Relaxed surfaces of GaV12O30 (Pmm2)

Miller indices refer to the conventional cell with roughly a = 11.4 Å, b = 10.7 Å, c = 4.7 Å. A slab's termination, or an adsorbate's site, needn't be the most stable one. Unless it was free, the lattice is the bulk crystal's, which may come from another functional.

A (001) slab (3 Ga, 90 O and 36 V atoms, net moment 6.9 μB), relaxed in r2SCAN with the first 43 atoms held:
129
Lattice="10.7016 0 0 0 11.4026 0 0 0 27.8077" pbc="T T F"
O 0 4.024 11.798
O 3.563 4.036 11.808
O 7.138 4.036 11.808
O 0 7.378 11.798
O 3.563 7.366 11.808
O 7.138 7.366 11.808
Ga 0 0 12.378
V 0 3.996 13.369
V 3.574 4 13.378
V 7.128 4 13.378
V 0 7.407 13.369
V 3.574 7.402 13.378
V 7.128 7.402 13.378
O 1.751 0 13.896
O 5.351 0 13.93
O 8.95 0 13.896
O 0 1.999 13.862
O 3.579 2.068 13.929
O 7.122 2.068 13.929
O 1.775 3.635 13.862
O 8.927 3.635 13.862
O 5.351 3.659 13.853
O 0 5.701 13.853
O 3.544 5.701 13.879
O 7.158 5.701 13.879
O 5.351 7.744 13.853
O 1.775 7.768 13.862
O 8.927 7.768 13.862
O 3.579 9.334 13.929
O 7.122 9.334 13.929
O 0 9.403 13.862
V 1.807 1.739 14.423
V 5.351 1.705 14.417
V 8.894 1.739 14.423
V 1.807 9.663 14.423
V 5.351 9.698 14.417
V 8.894 9.663 14.423
O 1.77 1.66 16.01
O 5.351 1.672 15.989
O 8.932 1.66 16.01
O 1.77 9.743 16.01
O 5.351 9.731 15.989
O 8.932 9.743 16.01
O 0 4.038 7.332
O 0 7.365 7.332
O 3.591 3.921 7.526
O 7.111 3.921 7.526
O 3.591 7.482 7.526
O 7.111 7.482 7.526
Ga 0 0 8.487
V 0 4.004 8.895
V 0 7.398 8.895
O 1.772 0 9.11
O 8.93 0 9.11
O 0 1.843 9.089
V 3.576 3.973 9.087
V 7.126 3.973 9.087
V 3.576 7.43 9.087
V 7.126 7.43 9.087
O 0 9.559 9.089
O 0 5.701 9.365
O 1.733 3.575 9.503
O 8.969 3.575 9.503
O 3.513 5.701 9.484
O 7.188 5.701 9.484
O 1.733 7.827 9.503
O 8.969 7.827 9.503
O 5.351 0 9.583
O 5.351 3.625 9.571
O 5.351 7.778 9.571
O 3.574 2.024 9.672
O 7.127 2.024 9.672
O 3.574 9.379 9.672
O 7.127 9.379 9.672
V 1.762 1.717 9.992
V 8.939 1.717 9.992
V 1.762 9.686 9.992
V 8.939 9.686 9.992
V 5.351 1.692 10.146
V 5.351 9.711 10.146
O 1.324 1.304 11.533
O 9.377 1.304 11.533
O 1.324 10.099 11.533
O 9.377 10.099 11.533
O 5.351 1.622 11.717
O 5.351 9.78 11.717
O 0 4.03 16.268
O 3.545 4.046 16.285
O 7.157 4.046 16.285
O 0 7.373 16.268
O 3.545 7.357 16.285
O 7.157 7.357 16.285
Ga 0 0 16.924
V 0 3.998 17.841
V 0 7.404 17.841
V 3.566 4.002 17.856
V 7.136 4.002 17.856
V 3.566 7.4 17.856
V 7.136 7.4 17.856
O 5.351 3.664 18.349
O 5.351 7.738 18.349
O 0 2.04 18.39
O 1.773 3.663 18.39
O 8.929 3.663 18.39
O 0 5.701 18.358
O 3.561 5.701 18.39
O 7.14 5.701 18.39
O 1.773 7.739 18.39
O 8.929 7.739 18.39
O 0 9.362 18.39
O 1.706 0 18.479
O 5.351 0 18.494
O 8.995 0 18.479
O 3.562 2.084 18.468
O 7.14 2.084 18.468
O 3.562 9.319 18.468
O 7.14 9.319 18.468
V 5.351 1.72 18.942
V 5.351 9.682 18.942
V 1.802 1.755 18.974
V 8.9 1.755 18.974
V 1.802 9.648 18.974
V 8.9 9.648 18.974
O 5.351 1.744 20.502
O 1.769 1.763 20.531
O 8.933 1.763 20.531
O 1.769 9.64 20.531
O 8.933 9.64 20.531
O 5.351 9.659 20.502
